Relaxed crystal structures

Pr3OsI3 (P21/m), relaxed in r2SCAN+rVV10:
{"group": "P2_1/m", "cell": {"a": 9.178, "b": 4.334, "c": 12.519, "beta": 93.31}, "sites": [["Pr", "2e", 0.1012, 0.25, 0.3867], ["Pr", "2e", 0.1163, 0.25, 0.8343], ["Pr", "2e", 0.6913, 0.25, 0.3811], ["Os", "2e", 0.1066, 0.25, 0.6193], ["I", "2e", 0.1405, 0.25, 0.1161], ["I", "2e", 0.6023, 0.25, 0.6365], ["I", "2e", 0.6272, 0.25, 0.1211]]}

La3OsI3 (I4132), relaxed in r2SCAN+rVV10:
{"group": "I4_132", "cell": {"a": 12.522}, "sites": [["La", "24g", 0.125, 0.104, 0.354], ["Os", "8a", 0.125, 0.125, 0.125], ["I", "24h", 0.125, 0.3868, 0.8632]]}

La3IrI3 (I4132), relaxed in r2SCAN+rVV10:
{"group": "I4_132", "cell": {"a": 12.559}, "sites": [["La", "24g", 0.125, 0.1041, 0.3541], ["Ir", "8a", 0.125, 0.125, 0.125], ["I", "24h", 0.125, 0.3867, 0.8633]]}

La3RuI3 (P21/m), relaxed in r2SCAN+rVV10:
{"group": "P2_1/m", "cell": {"a": 9.445, "b": 4.363, "c": 12.378, "beta": 93.4}, "sites": [["La", "2e", 0.0978, 0.25, 0.396], ["La", "2e", 0.1185, 0.25, 0.8334], ["La", "2e", 0.6792, 0.25, 0.3762], ["Ru", "2e", 0.1164, 0.25, 0.6336], ["I", "2e", 0.1377, 0.25, 0.12], ["I", "2e", 0.6091, 0.25, 0.6385], ["I", "2e", 0.6257, 0.25, 0.114]]}

Sr3IrI3 (I4132), relaxed in r2SCAN+rVV10:
{"group": "I4_132", "cell": {"a": 12.716}, "sites": [["Sr", "24g", 0.125, 0.1093, 0.3593], ["Ir", "8a", 0.125, 0.125, 0.125], ["I", "24h", 0.125, 0.3823, 0.8677]]}

Ba3RhI3 (I4132), relaxed in r2SCAN:
{"group": "I4_132", "cell": {"a": 13.493}, "sites": [["Ba", "24g", 0.125, 0.109, 0.359], ["Rh", "8a", 0.125, 0.125, 0.125], ["I", "24h", 0.125, 0.3806, 0.8694]]}

Ba3SbI3 (Pmmm), relaxed in r2SCAN+rVV10:
{"group": "Pmmm", "cell": {"a": 4.99, "b": 9.769, "c": 6.987}, "sites": [["Sb", "1a", 0, 0, 0], ["Ba", "2o", 0.5, 0.2405, 0], ["Ba", "1c", 0, 0, 0.5], ["I", "1e", 0, 0.5, 0], ["I", "2p", 0.5, 0.2556, 0.5]]}

Ba3SbI3 (Pmma), relaxed in r2SCAN+rVV10:
{"group": "Pmma", "cell": {"a": 7.003, "b": 6.957, "c": 14.004}, "sites": [["Sb", "2e", 0.25, 0, 0.1313], ["Ba", "2e", 0.25, 0, 0.8842], ["Ba", "2f", 0.25, 0.5, 0.1414], ["Ba", "2e", 0.25, 0, 0.3722], ["I", "2f", 0.25, 0.5, 0.8832], ["I", "2e", 0.25, 0, 0.625], ["I", "2f", 0.25, 0.5, 0.385]]}

Sn3IrI3 (I4132), relaxed in r2SCAN:
{"group": "I4_132", "cell": {"a": 12.07}, "sites": [["Sn", "24g", 0.125, 0.095, 0.345], ["Ir", "8a", 0.125, 0.125, 0.125], ["I", "24h", 0.125, 0.3833, 0.8667]]}

La3OsI3 (P21/m), relaxed in r2SCAN+rVV10:
{"group": "P2_1/m", "cell": {"a": 9.365, "b": 4.372, "c": 12.475, "beta": 93.48}, "sites": [["La", "2e", 0.0969, 0.25, 0.3941], ["La", "2e", 0.1184, 0.25, 0.835], ["La", "2e", 0.6822, 0.25, 0.3776], ["Os", "2e", 0.1153, 0.25, 0.6277], ["I", "2e", 0.1389, 0.25, 0.1191], ["I", "2e", 0.6081, 0.25, 0.6381], ["I", "2e", 0.6253, 0.25, 0.1158]]}
